Relaxed structures: K2PdF3Cl

In K2PdF3Cl, every K atom was replaced by Na, Rb or Tl. Each began in the structure of K2PdF3Cl, and the atoms and the lattice relaxed within its symmetry.

K2PdF3Cl (Amm2), relaxed in PBEsol (GPAW):
{"group": "Amm2", "cell": {"a": 3.584, "b": 9.533, "c": 8.032}, "sites": [["Cl", "2b", 0.5, 0, 0.5519], ["F", "2b", 0.5, 0, 0.0216], ["F", "4e", 0.5, 0.2073, 0.2655], ["K", "4d", 0, 0.2182, 0.9999], ["Pd", "2b", 0.5, 0, 0.2722]]}

K2PdF3Cl (Amm2), relaxed in WC (SIESTA):
{"group": "Amm2", "cell": {"a": 3.581, "b": 9.543, "c": 8.063}, "sites": [["Cl", "2b", 0.5, 0, 0.5517], ["F", "2b", 0.5, 0, 0.0221], ["F", "4e", 0.5, 0.2071, 0.265], ["K", "4d", 0, 0.2183, 0.0004], ["Pd", "2b", 0.5, 0, 0.2716]]}

Na2PdF3Cl (Amm2), unstable to distortion according to a learned potential, relaxed in r2SCAN (VASP):
{"group": "Amm2", "cell": {"a": 3.229, "b": 9.402, "c": 7.155}, "sites": [["Cl", "2b", 0.5, 0, 0.5987], ["F", "2b", 0.5, 0, 0.0035], ["F", "4e", 0.5, 0.2108, 0.2759], ["Na", "4d", 0, 0.192, 0.9675], ["Pd", "2b", 0.5, 0, 0.2873]]}

Rb2PdF3Cl (Amm2), relaxed in PBEsol (GPAW):
{"group": "Amm2", "cell": {"a": 3.796, "b": 9.797, "c": 8.36}, "sites": [["Cl", "2b", 0.5, 0, 0.5408], ["F", "2b", 0.5, 0, 0.0307], ["F", "4e", 0.5, 0.2018, 0.2652], ["Pd", "2b", 0.5, 0, 0.2713], ["Rb", "4d", 0, 0.2198, 0.0015]]}

Tl2PdF3Cl (Amm2), relaxed in r2SCAN (VASP):
{"group": "Amm2", "cell": {"a": 3.796, "b": 9.766, "c": 8.227}, "sites": [["Cl", "2b", 0.5, 0, 0.5481], ["F", "2b", 0.5, 0, 0.0274], ["F", "4e", 0.5, 0.2027, 0.266], ["Pd", "2b", 0.5, 0, 0.2721], ["Tl", "4d", 0, 0.2185, 0.9984]]}

Tl2PdF3Cl (Amm2), relaxed in WC (SIESTA):
{"group": "Amm2", "cell": {"a": 3.742, "b": 9.571, "c": 8.365}, "sites": [["Cl", "2b", 0.5, 0, 0.5402], ["F", "2b", 0.5, 0, 0.0288], ["F", "4e", 0.5, 0.2067, 0.265], ["Pd", "2b", 0.5, 0, 0.2693], ["Tl", "4d", 0, 0.2223, 0.0041]]}

Rb2PdF3Cl (Amm2), held on the lattice of K2PdF3Cl, relaxed in PBEsol (GPAW):
{"group": "Amm2", "cell": {"a": 3.584, "b": 9.533, "c": 8.032}, "sites": [["Cl", "2b", 0.5, 0, 0.5537], ["F", "2b", 0.5, 0, 0.0233], ["F", "4e", 0.5, 0.2063, 0.264], ["Pd", "2b", 0.5, 0, 0.2732], ["Rb", "4d", 0, 0.2185, 0.999]]}
